Relaxed structures from a DFT study of these cases:
- an O vacancy with added H near the interface of amorphous SiO2 on amorphous InGaZnO4
- an O vacancy near the interface of amorphous SiO2 on amorphous InGaZnO4

They can include metastable forms and reference structures, such as a clean host or a free molecule. Learned potentials proposed many of the starting structures, and made any amorphous part.

A periodic cell (Ga20HIn20O149Si35Zn20, charge +1), relaxed in r2SCAN:
245
Lattice="11 0 0 0 11 0 0 0 26.3236" pbc="T T T"
O 6.845 4.531 -0.002
Si 9.281 10.081 0.094
O 4.688 10.278 0.081
O 7.584 9.978 0.187
O 9.738 0.554 0.414
O 6.669 1.885 0.43
Zn 0.45 5.785 0.498
Zn 8.791 2.132 0.582
O 4.603 3.757 0.576
O 1.549 7.466 0.552
Ga 6.215 0.146 0.727
O 2.145 2.459 0.722
O 2.025 10.373 0.824
In 5.397 5.793 0.936
O 9.557 6.021 0.982
O 6.662 7.445 1.142
O 9.972 9.046 1.163
In 8.646 7.558 1.915
Ga 0.894 8.754 1.898
Zn 2.986 3.838 1.957
O 8.968 3.295 2.113
O 1.051 4.723 2.112
In 1.772 0.97 2.18
O 5.976 10.819 2.503
O 4.285 5.414 2.685
Ga 10.642 3.627 2.76
Zn 4.557 9.411 2.753
O 2.671 8.475 2.897
O 10.882 7.518 3.087
O 0.299 1.977 3.191
O 5.92 2.89 3.199
O 0.636 10.195 3.217
O 3.427 10.965 3.331
Zn 7.787 2.573 3.406
O 3.047 2.55 3.478
O 8.107 8.607 3.65
Zn 0.746 5.917 3.737
Zn 3.674 6.995 3.685
Ga 5.533 4.566 3.829
Zn 7.388 10.364 3.796
O 6.993 5.691 3.918
In 4.934 1.254 4.018
Ga 2.174 9.906 4.192
O 8.441 0.957 4.254
O 5.1 8.239 4.307
O 10.361 4.57 4.395
In 9.949 8.46 4.72
In 10.518 1.016 4.913
O 2.345 6.129 4.866
Zn 6.853 7.47 4.888
Ga 2.49 2.238 5.213
In 8.45 4.978 5.291
O 6.132 10.924 5.269
O 1.665 0.567 5.468
O 4.729 4.652 5.482
O 7.268 3.246 5.607
O 8.68 6.996 5.8
O 2.627 9.099 5.768
O 10.014 10.157 5.865
O 4.141 1.809 5.967
Zn 5.044 9.355 6.001
Zn 10.759 3.442 6.202
O 1.772 3.603 6.244
O 0.168 7.471 6.161
Ga 1.953 7.46 6.171
In 7.689 1.191 6.289
Ga 3.089 4.962 6.335
Ga 5.64 3.659 6.798
O 6.282 8.031 6.95
O 9.532 4.798 7.212
H 10.853 1.017 7.302
In 2.133 10.608 7.325
O 2.932 6.52 7.377
Ga 9.931 6.721 7.367
O 6.09 2.001 7.612
O 4.262 10.189 7.62
O 6.633 4.984 7.731
Zn 10.426 9.643 7.723
Ga 4.552 1.02 7.753
O 3.926 4.028 7.841
O 7.613 10.807 7.892
Ga 7.494 8.961 7.994
O 0.092 0.512 8.107
O 8.672 2.243 8.205
O 9.198 8.262 8.245
Zn 5.638 6.605 8.276
O 1.332 9.05 8.438
O 2.806 1.323 8.468
Ga 8.05 4.001 8.506
Ga 2.514 3.148 8.636
O 0.314 6.378 8.701
O 0.7 3.381 8.977
Ga 7.072 1.19 9.213
Zn 10.283 1.929 9.272
In 2.243 7.139 9.32
O 4.41 7.6 9.433
Ga 10.818 4.901 9.594
O 5.183 0.66 9.696
O 8.967 4.945 9.845
O 6.899 8.856 9.759
In 4.884 9.568 9.834
O 6.932 3.066 9.88
Zn 1.09 9.696 10.291
O 3.408 3.15 10.389
Zn 5.254 3.825 10.418
O 6.125 5.71 10.61
O 3.15 5.817 10.694
O 10.402 10.453 10.689
O 7.813 0.537 10.802
In 3.288 1.149 10.947
O 2.993 10.118 10.85
In 8.484 9.49 10.972
O 9.86 2.387 11.217
Ga 7.915 5.751 11.195
O 1.441 8.028 11.206
O 0.453 5.007 11.334
Ga 4.678 6.661 11.297
Zn 2.309 4.321 11.522
O 8.886 7.254 11.649
In 7.79 2.432 11.762
Ga 10.704 0.849 11.914
O 1.375 1.59 11.894
O 4.831 8.417 12.034
O 5.709 2.526 12.239
Zn 10.383 3.877 12.509
O 7.818 4.458 12.541
In 0.296 6.848 12.46
In 2.795 8.897 12.798
O 7.66 9.421 12.914
O 3.636 1.15 13.065
O 4.601 5.609 13.076
O 9.962 10.968 13.372
O 5.959 0.118 13.525
Si 5.158 1.536 13.481
O 2.426 4.167 13.466
O 2.263 6.852 13.491
Ga 5.829 9.131 13.508
Zn 8.546 7.773 13.569
O 10.242 5.492 13.663
O 10.431 8.335 13.674
O 1.396 10.119 13.741
Zn 7.924 0.11 13.853
O 8.248 2.015 13.946
In 1.936 2.092 13.95
O 10.824 2.627 13.945
In 6.111 4.213 13.875
Si 3.172 5.567 13.932
Si 10.873 9.819 14.142
O 6.669 7.662 14.402
O 4.161 9.184 14.501
O 5.271 2.52 14.726
Si 9.501 2.494 14.896
Si 9.792 5.406 15.212
O 9.126 3.958 15.483
O 3.481 5.589 15.511
O 8.696 6.603 15.459
O 6.43 5.234 15.56
Si 7.038 6.682 15.657
O 10.376 9.957 15.69
O 2.107 2.004 15.931
O 9.813 1.493 16.117
O 0.085 5.607 16.132
Si 4.106 9.679 16.068
O 5.428 10.595 16.227
O 2.78 10.504 16.442
O 7.924 10.784 16.409
Si 9.54 10.978 16.621
Si 3.624 5.074 17.043
Si 2.482 0.98 17.095
O 4.437 3.702 17.071
O 6.674 7.371 17.062
O 4.268 8.459 17.1
Si 6.54 0.167 17.233
O 6.34 1.759 17.422
O 2.123 4.904 17.649
Si 0.609 5.471 17.647
Si 5.281 7.477 17.892
O 3.799 1.38 17.972
Si 4.978 2.488 17.96
O 4.473 6.091 17.98
O 1.273 0.887 18.164
O 9.927 10.745 18.155
O 0.583 6.971 18.261
O 10.599 4.525 18.491
O 6.487 10.471 18.692
Si 10.936 0.688 19.023
O 10.093 2.049 19.246
O 5.751 8.043 19.341
O 5.336 3.041 19.445
O 2.599 8.082 19.591
Si 1.15 7.364 19.711
Si 10.334 3.551 19.758
Si 5.87 9.579 19.895
O 4.337 9.939 20.299
O 0.288 0.018 20.437
O 3.099 3.991 20.425
O 0.158 8.387 20.474
O 1.321 6.01 20.564
O 0.636 3.495 20.701
Si 4.675 3.819 20.683
O 9.084 4.067 20.671
O 5.247 5.327 20.881
Si 3.326 8.807 20.854
Si 1.758 4.559 21.098
O 6.713 9.767 21.249
Si 0.602 9.709 21.318
O 4.037 7.64 21.743
O 2.173 9.565 21.697
O 4.904 2.981 22.046
Si 4.998 6.383 22.081
Si 8.787 3.94 22.259
O 6.459 6.947 22.427
O 7.488 3.028 22.522
O 1.911 4.707 22.693
O 10.809 9.804 22.702
O 8.879 8.029 22.836
Si 6.736 10.351 22.781
O 6.044 0.811 22.876
Si 6.068 2.41 23.003
O 10.115 3.376 22.986
O 8.528 5.394 22.985
O 8.317 10.602 23.084
Si 7.843 6.86 23.212
O 4.356 5.55 23.348
Si 9.414 9.466 23.398
O 6.079 9.351 23.847
Si 2.911 5.021 23.908
O 5.741 2.862 24.529
Si 10.525 3.409 24.557
O 0.694 2.328 24.823
O 2.948 3.64 24.775
O 2.349 6.282 24.78
O 7.571 6.894 24.823
O 9.656 9.414 24.987
O 2.92 0.865 25.127
O 10.862 4.909 25.13
O 2.794 9.042 25.082
O 9.091 3.152 25.313
Si 2.206 2.327 25.424
In 8.677 5.244 25.646
In 6.19 8.428 25.64
Si 2.742 7.539 25.731
Si 3.093 10.43 25.908
Si 5.905 3.201 26.099
O 4.301 7.271 26.203

A periodic cell (Ga20HIn20O149Si35Zn20, charge +1), relaxed in r2SCAN:
245
Lattice="11 0 0 0 11 0 0 0 26.3236" pbc="T T T"
Si 9.29 10.144 0.115
O 4.699 10.33 0.144
O 7.596 10.017 0.196
O 6.694 1.945 0.435
O 9.718 0.609 0.502
O 1.536 7.52 0.535
O 4.625 3.81 0.587
Zn 0.448 5.827 0.57
Ga 6.252 0.209 0.734
Zn 8.811 2.219 0.653
O 2.159 2.568 0.747
O 2.033 10.463 0.849
In 5.398 5.845 0.931
O 9.545 6.071 1.004
O 6.644 7.512 1.172
O 9.987 9.093 1.174
In 8.639 7.612 1.928
Ga 0.884 8.791 1.888
Zn 2.988 3.946 1.995
In 1.878 1.074 2.204
O 9.019 3.334 2.215
O 1.066 4.819 2.208
O 6.039 10.873 2.515
O 4.303 5.476 2.7
Zn 4.607 9.448 2.687
O 2.688 8.52 2.833
Ga 10.679 3.716 2.866
O 10.914 7.577 3.117
O 5.975 2.926 3.202
O 0.68 10.291 3.223
O 0.4 2.079 3.264
O 3.48 10.995 3.347
O 3.105 2.599 3.476
Zn 7.842 2.636 3.527
Zn 3.653 7.059 3.74
O 8.136 8.622 3.686
Ga 5.552 4.602 3.815
Zn 7.425 10.381 3.818
Zn 0.782 6.015 3.913
In 5.003 1.281 4.013
O 7.019 5.711 3.964
Ga 2.24 9.873 4.142
O 8.543 0.96 4.294
O 5.11 8.305 4.273
O 10.393 4.614 4.519
In 10.638 0.727 4.641
In 9.942 8.361 4.812
Zn 6.831 7.488 4.901
O 2.405 6.232 4.952
Ga 2.55 2.277 5.217
O 6.188 10.942 5.28
In 8.443 5.016 5.391
O 1.661 0.668 5.468
O 4.768 4.642 5.483
O 7.343 3.21 5.587
O 2.579 9.137 5.743
O 4.231 1.895 5.943
O 8.63 7.035 5.883
O 10.105 10.118 5.852
Zn 5.008 9.365 5.979
H 10.353 2.16 6.055
O 0.192 7.233 6.106
In 7.751 1.18 6.306
O 1.899 3.644 6.313
Ga 3.15 5.069 6.285
Zn 10.911 3.685 6.405
Ga 1.906 7.631 6.547
Ga 5.647 3.582 6.769
O 6.218 7.99 6.937
O 9.528 4.848 7.28
In 1.978 10.623 7.328
O 3.007 6.468 7.455
Ga 9.973 6.776 7.458
O 6.141 1.903 7.58
O 4.23 10.177 7.566
Ga 4.541 0.985 7.716
O 6.664 4.939 7.674
Zn 9.887 10.101 7.797
O 7.854 10.708 7.848
O 4.075 4.003 7.955
Ga 7.446 8.861 7.989
O 8.678 2.208 8.213
O 1.602 8.747 8.234
O 2.799 1.339 8.322
Zn 5.614 6.555 8.299
O 9.201 8.297 8.262
O 0.264 0.192 8.508
Ga 2.503 3.138 8.537
Ga 8.04 3.966 8.542
O 0.652 3.377 8.791
O 0.329 6.344 8.754
Zn 10.383 1.814 9.128
Ga 7.031 1.206 9.233
In 2.294 7.038 9.423
O 4.417 7.57 9.47
O 5.159 0.637 9.634
Ga 10.802 4.841 9.593
O 6.838 8.878 9.73
O 6.832 3.086 9.842
In 4.795 9.556 9.774
O 8.962 4.884 9.883
Zn 5.082 3.989 9.955
Zn 0.964 9.637 10.002
O 3.306 3.081 10.32
O 6.15 5.769 10.508
O 3.29 5.672 10.664
O 2.901 10.104 10.73
O 7.784 0.529 10.776
In 3.224 1.117 10.936
O 10.348 10.23 10.863
In 8.413 9.443 10.982
O 1.393 8.018 11.145
O 9.843 2.329 11.168
Ga 7.893 5.718 11.206
O 0.5 4.956 11.3
Ga 4.723 6.649 11.341
Zn 2.349 4.261 11.544
In 7.755 2.45 11.735
O 8.873 7.215 11.656
Ga 10.649 0.763 11.882
O 1.318 1.541 11.899
O 4.769 8.422 12.04
O 5.715 2.424 12.279
In 0.223 6.843 12.406
Zn 10.47 3.783 12.47
O 7.732 4.447 12.538
In 2.72 8.905 12.745
O 7.608 9.385 12.911
O 3.607 1.057 13.035
O 4.59 5.614 13.082
O 2.226 6.82 13.417
O 9.923 10.97 13.42
Si 5.121 1.466 13.493
O 2.439 4.127 13.473
Ga 5.766 9.107 13.532
O 5.929 0.056 13.596
O 10.246 5.43 13.617
Zn 8.509 7.762 13.581
O 10.403 8.311 13.686
Zn 7.896 0.094 13.836
O 1.357 10.108 13.757
In 1.916 2.017 13.945
O 8.222 2.007 13.927
In 6.033 4.128 13.854
Si 3.143 5.562 13.916
O 10.82 2.601 13.959
Si 10.833 9.801 14.157
O 6.598 7.631 14.396
O 4.086 9.168 14.506
O 5.149 2.462 14.737
Si 9.478 2.47 14.879
Si 9.768 5.376 15.161
O 8.645 6.561 15.377
O 9.11 3.936 15.469
O 6.386 5.175 15.525
O 3.435 5.613 15.501
Si 6.986 6.625 15.622
O 10.342 9.928 15.712
O 2.081 1.971 15.926
O 9.779 1.477 16.111
O 0.029 5.623 16.119
Si 4.06 9.657 16.074
O 5.378 10.578 16.246
O 7.886 10.776 16.406
O 2.739 10.475 16.487
Si 9.502 10.967 16.622
Si 3.581 5.082 17.029
O 6.655 7.301 17.046
Si 2.45 0.966 17.107
O 4.379 3.701 17.056
O 4.253 8.429 17.092
Si 6.502 0.167 17.224
O 6.296 1.76 17.406
O 2.078 4.921 17.634
Si 0.563 5.486 17.63
Si 4.938 2.494 17.944
Si 5.269 7.453 17.882
O 3.762 1.383 17.984
O 4.441 6.076 17.986
O 1.234 0.904 18.171
O 9.882 10.764 18.165
O 0.541 6.984 18.254
O 10.57 4.54 18.497
O 6.479 10.486 18.694
Si 10.896 0.707 19.025
O 10.062 2.071 19.271
O 5.751 8.045 19.321
O 5.311 3.064 19.424
O 2.571 8.086 19.576
Si 1.116 7.379 19.699
Si 10.326 3.574 19.771
Si 5.856 9.582 19.879
O 4.319 9.943 20.266
O 0.257 0.037 20.44
O 3.103 4.045 20.439
O 0.134 8.407 20.47
O 1.286 6.032 20.566
O 0.639 3.512 20.702
Si 4.681 3.852 20.669
O 9.097 4.109 20.709
Si 3.308 8.817 20.827
O 5.275 5.353 20.869
Si 1.748 4.59 21.1
Si 0.587 9.727 21.309
O 6.679 9.778 21.25
O 4.037 7.659 21.717
O 2.162 9.578 21.678
O 4.926 3.021 22.036
Si 5.008 6.413 22.062
Si 8.801 3.979 22.294
O 6.465 6.983 22.431
O 7.508 3.059 22.558
O 1.902 4.746 22.697
O 10.813 9.828 22.706
Si 6.723 10.382 22.773
O 6.045 0.848 22.874
O 8.887 8.062 22.876
Si 6.075 2.446 23.006
O 10.131 3.43 23.032
O 8.527 5.429 23.037
O 8.308 10.627 23.07
Si 7.838 6.902 23.234
O 4.361 5.586 23.331
Si 9.418 9.513 23.407
Si 2.911 5.086 23.896
O 6.066 9.4 23.859
O 5.739 2.898 24.535
Si 10.549 3.459 24.599
O 2.358 6.369 24.744
O 2.958 3.723 24.793
O 7.558 6.947 24.846
O 0.72 2.376 24.855
O 9.677 9.514 24.998
O 2.805 9.121 25.11
O 2.965 0.949 25.175
O 10.89 4.957 25.18
Si 2.233 2.409 25.45
O 9.12 3.2 25.365
In 8.694 5.301 25.644
In 6.186 8.479 25.649
Si 2.74 7.602 25.724
Si 3.109 10.502 25.941
Si 5.921 3.254 26.099
O 4.296 7.324 26.208
O 6.861 4.588 26.317

A periodic cell (Ga20HIn20O149Si35Zn20, charge +3), relaxed in r2SCAN:
245
Lattice="11 0 0 0 11 0 0 0 26.3236" pbc="T T T"
Si 9.29 10.14 0.102
O 7.602 10.012 0.181
O 4.694 10.304 0.183
O 6.715 1.937 0.437
O 9.713 0.601 0.544
O 1.548 7.503 0.528
O 4.65 3.799 0.592
Zn 0.463 5.817 0.55
Ga 6.259 0.201 0.726
Zn 8.816 2.219 0.656
O 2.183 2.551 0.75
In 5.416 5.835 0.91
O 2.018 10.432 0.851
O 9.553 6.047 0.993
O 6.647 7.513 1.171
O 9.994 9.087 1.157
In 8.643 7.601 1.904
Ga 0.905 8.795 1.854
Zn 3.022 3.929 1.979
In 1.893 1.062 2.198
O 9.044 3.315 2.226
O 1.087 4.81 2.194
O 6.055 10.874 2.514
Zn 4.625 9.443 2.641
O 4.327 5.468 2.692
O 2.721 8.506 2.816
Ga 10.711 3.71 2.863
O 10.94 7.58 3.097
O 5.997 2.92 3.214
O 0.696 10.275 3.238
O 0.42 2.07 3.263
O 3.491 10.989 3.341
O 3.123 2.598 3.489
Zn 7.857 2.621 3.532
Zn 3.69 7.049 3.716
O 8.157 8.615 3.674
Ga 5.572 4.601 3.805
Zn 7.44 10.371 3.803
Zn 0.815 6.018 3.864
In 5.014 1.272 4.004
O 7.04 5.708 3.969
Ga 2.269 9.841 4.12
O 8.561 0.952 4.291
O 5.138 8.303 4.265
O 10.425 4.614 4.516
In 10.66 0.717 4.637
In 9.968 8.366 4.786
O 2.421 6.242 4.943
Zn 6.856 7.49 4.886
Ga 2.572 2.272 5.225
O 6.208 10.933 5.279
In 8.469 5.013 5.381
O 1.666 0.68 5.501
O 4.792 4.637 5.481
O 7.373 3.203 5.598
O 2.621 9.139 5.738
O 8.651 7.037 5.877
O 10.094 10.12 5.852
O 4.253 1.885 5.955
Zn 5.023 9.364 5.966
H 10.369 2.159 6.064
O 0.205 7.258 6.105
In 7.77 1.162 6.298
O 1.933 3.638 6.349
Ga 3.175 5.071 6.265
Zn 10.932 3.69 6.368
Ga 1.938 7.613 6.498
Ga 5.681 3.573 6.755
O 6.241 7.987 6.933
O 9.551 4.844 7.279
In 2.022 10.616 7.322
O 3.035 6.469 7.439
Ga 9.988 6.782 7.449
O 6.173 1.897 7.586
O 4.265 10.174 7.572
Ga 4.574 0.984 7.715
O 6.684 4.925 7.685
Zn 9.908 10.087 7.783
O 7.869 10.709 7.87
O 4.119 3.998 7.967
Ga 7.461 8.857 7.998
O 8.712 2.191 8.23
O 1.618 8.754 8.23
Zn 5.614 6.541 8.266
O 9.216 8.295 8.276
O 2.831 1.331 8.36
Ga 2.525 3.146 8.511
Ga 8.073 3.957 8.532
O 0.293 0.153 8.55
O 0.343 6.343 8.744
O 0.679 3.367 8.82
Zn 10.425 1.813 9.12
Ga 7.077 1.184 9.224
In 2.296 7.052 9.392
O 4.435 7.553 9.46
Ga 10.813 4.843 9.581
O 5.197 0.625 9.651
O 6.851 8.873 9.74
In 4.809 9.544 9.775
O 6.87 3.057 9.853
Zn 5.123 3.97 9.898
O 8.975 4.88 9.886
Zn 0.951 9.64 9.974
O 3.335 3.102 10.318
O 6.138 5.735 10.51
O 3.239 5.72 10.682
O 2.902 10.097 10.717
O 7.809 0.509 10.804
In 3.221 1.117 10.876
O 10.356 10.217 10.88
In 8.428 9.396 10.999
O 1.371 8.042 11.127
O 9.858 2.314 11.175
Ga 7.887 5.71 11.192
O 0.494 4.956 11.3
Ga 4.721 6.64 11.326
Zn 2.347 4.261 11.518
In 7.781 2.451 11.74
O 8.839 7.221 11.666
Ga 10.66 0.754 11.897
O 1.327 1.541 11.877
O 4.776 8.42 12.028
O 5.738 2.436 12.309
In 0.248 6.837 12.413
Zn 10.474 3.789 12.473
O 7.749 4.446 12.538
In 2.724 8.926 12.724
O 3.612 1.027 12.994
O 7.618 9.375 12.958
O 4.586 5.609 13.067
O 2.234 6.833 13.404
O 9.9 10.955 13.418
Si 5.11 1.441 13.477
O 2.43 4.131 13.451
Ga 5.753 9.081 13.534
O 5.941 0.046 13.582
O 10.256 5.429 13.615
Zn 8.51 7.739 13.605
O 10.395 8.305 13.674
O 1.338 10.117 13.73
In 6.029 4.142 13.82
Zn 7.897 0.088 13.873
In 1.93 2.026 13.915
O 8.216 1.998 13.936
O 10.818 2.581 13.939
Si 3.14 5.562 13.905
Si 10.823 9.792 14.159
O 6.592 7.579 14.359
O 4.085 9.169 14.496
O 5.104 2.47 14.704
Si 9.484 2.462 14.881
Si 9.782 5.369 15.164
O 8.643 6.55 15.358
O 9.12 3.929 15.46
O 6.395 5.143 15.513
O 3.441 5.601 15.485
Si 6.985 6.6 15.617
O 10.341 9.915 15.711
O 2.134 1.976 15.895
O 9.798 1.465 16.101
O 0.033 5.629 16.122
Si 4.061 9.655 16.072
O 5.381 10.578 16.224
O 7.888 10.781 16.372
O 2.739 10.479 16.469
Si 9.506 10.96 16.623
O 4.402 3.698 17.038
Si 3.58 5.071 17.02
O 6.641 7.292 17.02
Si 2.457 0.967 17.099
O 4.253 8.428 17.083
Si 6.506 0.161 17.213
O 6.294 1.755 17.384
O 2.078 4.892 17.612
Si 0.571 5.481 17.636
Si 4.949 2.496 17.947
Si 5.263 7.447 17.88
O 3.761 1.39 17.976
O 4.435 6.07 17.971
O 1.208 0.933 18.116
O 9.876 10.766 18.165
O 0.573 6.978 18.253
O 10.571 4.539 18.495
O 6.489 10.474 18.674
Si 10.893 0.716 19.016
O 10.057 2.075 19.269
O 5.764 8.038 19.306
O 5.321 3.066 19.419
O 2.596 8.071 19.584
Si 1.136 7.373 19.705
Si 10.328 3.578 19.775
Si 5.869 9.575 19.869
O 4.333 9.938 20.253
O 0.307 0.043 20.409
O 3.109 4.044 20.42
O 0.154 8.413 20.459
O 1.29 6.026 20.575
O 0.646 3.505 20.697
Si 4.686 3.857 20.666
O 9.104 4.117 20.718
Si 3.327 8.814 20.832
O 5.28 5.357 20.863
Si 1.758 4.581 21.097
O 6.694 9.768 21.239
Si 0.611 9.733 21.295
O 4.065 7.668 21.728
O 2.18 9.578 21.678
O 4.928 3.026 22.032
Si 5.026 6.412 22.063
Si 8.808 3.974 22.3
O 6.489 6.971 22.429
O 7.511 3.065 22.565
O 1.922 4.719 22.696
O 10.817 9.856 22.678
O 6.046 0.846 22.848
Si 6.725 10.381 22.758
O 8.912 8.062 22.879
Si 6.077 2.442 22.996
O 10.135 3.407 23.033
O 8.551 5.421 23.071
O 8.307 10.626 23.066
Si 7.86 6.904 23.233
O 4.379 5.582 23.333
Si 9.432 9.523 23.39
Si 2.933 5.065 23.89
O 6.063 9.406 23.852
O 5.744 2.873 24.534
Si 10.574 3.433 24.59
O 2.365 6.339 24.747
O 2.983 3.704 24.796
O 7.576 6.959 24.848
O 0.744 2.358 24.858
O 9.703 9.548 24.983
O 2.815 9.102 25.108
O 2.981 0.925 25.191
O 10.898 4.941 25.168
Si 2.259 2.391 25.449
O 9.155 3.181 25.384
In 8.706 5.296 25.607
In 6.187 8.47 25.632
Si 2.751 7.58 25.713
Si 3.11 10.476 25.946
Si 5.938 3.241 26.089
O 4.309 7.309 26.197
O 6.882 4.574 26.301

A periodic cell (Ga20HIn20O149Si35Zn20, charge +3), relaxed in r2SCAN:
245
Lattice="11 0 0 0 11 0 0 0 26.3236" pbc="T T T"
O 6.75 4.549 0.076
O 7.405 9.976 0.146
Si 9.083 10.072 0.142
O 6.541 1.88 0.493
Zn 0.329 5.747 0.512
O 1.413 7.459 0.483
Zn 8.671 2.12 0.641
O 4.501 3.753 0.591
O 1.832 10.231 0.624
O 9.556 0.479 0.702
O 2.183 2.422 0.675
Ga 6.044 0.144 0.766
In 5.22 5.796 0.894
O 9.391 6.035 1.002
O 9.709 8.933 1.171
O 6.294 7.631 1.324
Ga 0.545 8.696 1.654
In 1.588 0.849 1.867
Zn 2.96 3.754 2.027
O 1.036 4.671 2.044
In 8.322 7.434 1.976
O 8.898 3.274 2.185
O 5.886 10.7 2.531
Zn 5.159 8.863 2.578
Ga 10.608 3.613 2.735
O 4.356 5.381 2.74
O 3.232 8.369 2.681
O 0.252 1.902 2.964
O 0.038 7.468 3.054
O 0.7 10.062 3.062
O 3.135 0.238 3.174
O 5.848 2.781 3.366
Zn 7.729 2.573 3.495
Zn 0.899 5.842 3.693
O 8.087 8.62 3.68
Ga 2.455 9.646 3.709
O 3.063 2.892 3.798
Ga 5.619 4.54 3.846
Zn 3.854 6.921 3.83
O 7.115 5.674 3.874
Zn 7.302 10.389 3.866
In 4.655 1.238 4.13
In 10.507 0.559 4.334
O 8.455 0.955 4.332
O 10.502 4.55 4.343
O 5.248 8.163 4.528
In 9.98 8.288 4.654
O 2.396 6.218 4.908
Zn 6.951 7.387 5.083
In 8.663 4.952 5.229
O 6.067 0.039 5.298
Ga 2.149 2.457 5.296
O 4.861 4.752 5.529
O 2.416 9.319 5.528
O 7.423 3.318 5.6
O 0.433 1.862 5.737
O 10.063 10.067 5.678
O 8.762 6.954 5.808
O 3.374 1.183 6.001
Zn 5.218 9.373 6.113
O 0.213 7.56 6.237
Ga 2.002 7.628 6.153
In 7.683 1.29 6.335
Ga 3.251 5.151 6.423
O 1.957 3.81 6.602
Zn 10.918 3.417 6.922
Ga 5.77 3.858 6.891
H 0.162 0.965 7.019
O 6.459 8.087 7.098
O 9.636 4.876 7.23
In 2.286 10.682 7.231
O 5.919 2.069 7.346
O 3.062 6.759 7.344
Ga 10.03 6.74 7.445
Zn 10.639 9.544 7.507
O 4.338 10.146 7.684
O 0.278 0.415 7.843
O 6.846 5.055 7.791
Ga 4.564 0.99 7.853
O 9.081 2.368 7.89
O 4.122 4.207 7.939
O 7.649 10.938 7.965
Ga 7.635 9.053 8.13
O 9.331 8.333 8.244
Zn 5.842 6.64 8.443
O 1.501 9.07 8.361
Ga 8.242 3.978 8.482
O 2.865 1.38 8.597
Ga 2.612 3.247 8.56
O 0.413 6.341 8.739
O 0.707 3.332 8.923
Zn 10.325 1.581 9.255
In 2.315 7.208 9.322
Ga 7.049 1.03 9.407
O 4.522 7.608 9.488
O 5.237 0.66 9.698
O 7.088 2.924 9.715
Ga 10.898 4.863 9.658
O 9.037 4.958 9.871
O 7.024 9.006 9.873
In 4.934 9.555 9.963
Zn 1.136 9.783 10.194
O 3.496 3.233 10.354
Zn 5.395 3.783 10.361
O 10.52 10.773 10.482
O 6.18 5.711 10.568
O 3.146 5.91 10.733
O 7.904 0.55 10.944
In 3.234 1.236 10.918
O 3.032 10.186 10.854
O 9.905 2.482 11.196
Ga 7.974 5.801 11.196
O 1.417 8.142 11.18
In 8.612 9.562 11.164
Ga 4.718 6.663 11.322
O 0.554 5.027 11.358
Zn 2.423 4.347 11.543
O 8.926 7.318 11.667
In 7.889 2.501 11.808
Ga 10.778 0.991 11.946
O 1.42 1.774 11.918
O 4.863 8.451 12.04
O 5.779 2.528 12.121
Zn 10.543 3.891 12.545
O 7.792 4.52 12.535
In 0.358 6.884 12.45
In 2.799 8.977 12.79
O 3.666 1.215 13.01
O 4.622 5.649 13.075
O 7.695 9.421 13.059
O 9.938 10.905 13.177
Si 5.202 1.572 13.385
O 5.966 0.14 13.461
O 2.447 4.229 13.491
O 2.3 6.919 13.474
O 10.272 5.526 13.643
Zn 8.581 7.763 13.639
Ga 5.831 9.137 13.551
O 10.486 8.355 13.671
O 1.393 10.228 13.703
O 10.85 2.582 13.945
In 6.13 4.285 13.894
Si 3.192 5.633 13.945
Zn 7.882 0.127 13.992
O 8.285 2.013 13.95
In 2.021 2.146 13.999
Si 10.875 9.869 14.082
O 6.603 7.616 14.398
O 4.14 9.236 14.496
O 5.308 2.56 14.63
Si 9.521 2.526 14.903
Si 9.806 5.448 15.192
O 9.138 4 15.437
O 8.689 6.64 15.418
O 3.5 5.656 15.519
O 6.462 5.222 15.619
O 10.326 10.059 15.604
Si 7.022 6.692 15.676
O 2.087 2.045 15.974
O 0.075 5.649 16.133
Si 4.086 9.727 16.071
O 9.809 1.563 16.152
O 5.408 10.654 16.187
O 7.898 10.861 16.358
O 2.757 10.543 16.462
Si 9.521 0.037 16.608
Si 2.454 1.012 17.139
O 4.399 3.732 17.065
Si 3.606 5.12 17.054
O 6.677 7.402 17.071
O 4.277 8.504 17.091
Si 6.507 0.223 17.211
O 6.307 1.811 17.409
O 2.1 4.957 17.646
Si 0.579 5.508 17.659
Si 5.276 7.514 17.896
O 3.779 1.412 18.002
Si 4.95 2.531 17.972
O 4.465 6.129 17.986
O 9.901 10.773 18.132
O 1.237 0.926 18.201
O 0.536 7.008 18.269
O 10.563 4.554 18.492
O 6.452 10.504 18.654
Si 10.879 0.726 19.036
O 10.017 2.082 19.255
O 5.732 8.084 19.345
O 5.319 3.087 19.453
O 2.553 8.124 19.596
Si 1.11 7.394 19.719
Si 10.273 3.588 19.763
Si 5.836 9.627 19.872
O 4.304 9.98 20.289
O 3.052 3.992 20.395
O 0.193 0.038 20.451
O 1.295 6.025 20.55
O 0.115 8.399 20.503
O 0.579 3.504 20.695
Si 4.627 3.856 20.68
O 9.053 4.147 20.713
O 5.17 5.374 20.881
Si 3.28 8.862 20.851
Si 1.712 4.563 21.064
O 6.694 9.84 21.215
Si 0.543 9.735 21.329
O 2.124 9.625 21.69
O 3.989 7.699 21.753
O 4.843 3.042 22.064
Si 4.929 6.428 22.08
Si 8.727 3.995 22.292
O 7.423 3.089 22.53
O 6.401 6.959 22.455
O 1.853 4.688 22.664
O 10.753 9.811 22.724
Si 6.678 10.403 22.748
O 5.991 0.863 22.873
Si 6.01 2.458 23.008
O 10.036 3.396 23.03
O 8.809 8.051 22.979
O 8.447 5.418 23.127
O 8.252 10.636 23.103
Si 7.742 6.901 23.303
O 4.28 5.596 23.352
Si 9.358 9.52 23.438
O 5.981 9.384 23.771
Si 2.851 4.997 23.868
O 5.706 2.894 24.554
Si 10.428 3.389 24.598
O 2.917 3.598 24.714
O 2.221 6.2 24.782
O 0.614 2.331 24.879
O 7.397 6.934 24.92
O 2.725 8.969 24.948
O 2.805 0.818 25.047
O 9.618 9.564 25.035
O 10.728 4.897 25.178
Si 2.166 2.309 25.366
O 9.002 3.099 25.366
In 8.565 5.222 25.623
In 5.969 8.492 25.569
Si 2.62 7.497 25.655
Si 2.983 10.361 25.774
Si 5.818 3.205 26.129
O 4.188 7.238 26.111
O 4.57 10.263 26.313
